Relaxed structures: I-42d CuInS2(110) on Fd-3m Si(110)

1 cell of CuInS2(110) on 2 of Si(110), with [1-1-1] along [1-1-2]; the film is strained by −1.2% and −2.2% in the plane and +1.8% along its normal. The learned potential PET-MAD placed the film on the substrate, for up to three pairs of terminations. DFT then relaxed up to 6 Å on each side of the interface, with the rest of the substrate held and the rest of the film rigid, and the same atoms of each slab alone.

The interface (12 Cu, 4 H, 12 In, 24 S and 48 Si atoms), relaxed in r2SCAN+rVV10:
100
Lattice="3.8403 5.431 0 -3.8403 5.431 0 0 0 60.48" pbc="T T F"
H 0.008 2.223 7.133
H -1.909 4.58 7.133
H 1.932 4.58 7.133
H 0.008 7.654 7.133
Si 0.008 1.355 8.349
Si -1.913 5.451 8.348
Si 1.927 5.451 8.348
Si 0.008 6.786 8.349
Si 0.006 2.723 10.249
Si -1.913 4.077 10.247
Si 1.927 4.077 10.247
Si 0.006 8.154 10.249
Si 0.004 1.359 12.161
Si -1.918 5.435 12.162
Si 1.922 5.435 12.162
Si 0.004 6.79 12.161
Si 0 2.716 14.076
Si -1.92 4.073 14.076
Si 1.92 4.073 14.076
Si 0 8.146 14.076
Si 0 1.358 15.996
Si -1.92 5.431 15.996
Si 1.92 5.431 15.996
Si 0 6.789 15.996
Si 0 2.716 17.916
Si -1.92 4.073 17.916
Si 1.92 4.073 17.916
Si 0 8.146 17.916
Si 0 1.358 19.836
Si -1.92 5.431 19.836
Si 1.92 5.431 19.836
Si 0 6.789 19.836
Si 0 2.716 21.756
Si -1.92 4.073 21.756
Si 1.92 4.073 21.756
Si 0 8.146 21.756
Si 0 1.358 23.676
Si -1.92 5.431 23.676
Si 1.92 5.431 23.676
Si 0 6.789 23.676
Si -0.003 2.71 25.595
Si -1.916 4.081 25.621
Si 1.91 4.078 25.616
Si -0.001 8.163 25.572
Si 0.007 1.401 27.537
Si 1.932 5.466 27.537
Si -0.013 6.776 27.454
Si -1.939 5.441 27.563
Si -0.002 8.181 29.314
Si -1.862 3.993 29.441
Si 1.847 3.977 29.369
Si -0.006 2.564 29.568
Cu 0.071 1.09 31.281
S 2.02 5.128 31.303
In -0.096 6.597 31.293
S -2.034 4.997 31.424
S -0.18 2.25 33.258
Cu -2.001 3.653 33.281
In 1.856 3.62 33.357
S 0.052 7.677 33.526
S -1.883 4.941 35.195
In -0.065 0.925 35.339
S 1.737 4.958 35.442
Cu -0.085 6.329 35.365
S -0.183 7.675 37.195
In -1.992 3.645 37.309
Cu 1.848 3.637 37.312
S 0.04 2.246 37.426
S 1.961 4.963 39.173
Cu -0.071 0.924 39.288
In -0.072 6.359 39.29
S -2.104 4.958 39.405
S -0.183 2.244 41.153
Cu -1.992 3.637 41.27
In 1.848 3.645 41.267
S 0.04 7.677 41.385
S -1.879 4.962 43.131
In -0.072 0.928 43.248
Cu -0.071 6.355 43.246
S 1.736 4.958 43.364
S -0.183 7.675 45.111
In -1.992 3.645 45.225
Cu 1.848 3.637 45.228
S 0.04 2.246 45.343
S 1.961 4.963 47.089
Cu -0.071 0.924 47.205
In -0.072 6.359 47.207
S -2.104 4.958 47.322
S -0.171 2.23 49.064
Cu -1.987 3.613 49.172
In 1.832 3.663 49.184
S 0.018 7.679 49.316
S -1.802 4.982 51.007
In -0.001 0.891 51.162
S 1.714 5.04 51.235
Cu -0.084 6.567 51.342
Cu 1.868 3.252 52.537
In -2.146 3.182 52.629
S -0.001 2.203 53.242
S -0.279 7.558 53.374

The strained slab of I-42d CuInS2(110) alone (12 Cu, 12 In and 24 S atoms), relaxed in r2SCAN+rVV10:
48
Lattice="3.8403 5.431 0 -3.8403 5.431 0 0 0 35.84" pbc="T T F"
S -2.229 4.841 6.797
S 1.903 4.911 6.928
In -0.245 5.895 7.526
Cu -0.08 0.536 7.624
Cu -2.009 3.828 8.812
S -0.219 2.309 8.944
In 1.901 3.6 9.016
S 0.11 7.689 9.162
S -1.904 4.954 10.854
In -0.098 0.931 10.998
Cu -0.074 6.334 11.003
S 1.733 4.934 11.115
S -0.187 7.667 12.858
In -1.997 3.637 12.971
Cu 1.844 3.629 12.974
S 0.035 2.239 13.089
S 1.957 4.955 14.835
Cu -0.076 0.916 14.951
In -0.077 6.351 14.953
S -2.108 4.951 15.068
S -0.187 2.236 16.816
Cu -1.997 3.629 16.933
In 1.844 3.637 16.93
S 0.035 7.67 17.047
S -1.884 4.955 18.794
In -0.077 0.92 18.911
Cu -0.076 6.347 18.909
S 1.732 4.951 19.026
S -0.187 7.667 20.774
In -1.997 3.637 20.888
Cu 1.844 3.629 20.891
S 0.035 2.239 21.006
S 1.957 4.955 22.752
Cu -0.076 0.916 22.867
In -0.077 6.351 22.869
S -2.108 4.951 22.985
S -0.175 2.222 24.727
Cu -1.991 3.605 24.835
In 1.827 3.655 24.847
S 0.013 7.671 24.978
S -1.806 4.974 26.669
In -0.005 0.883 26.825
S 1.709 5.032 26.897
Cu -0.088 6.56 27.005
Cu 1.864 3.245 28.2
In -2.15 3.174 28.292
S -0.005 2.195 28.905
S -0.284 7.55 29.037
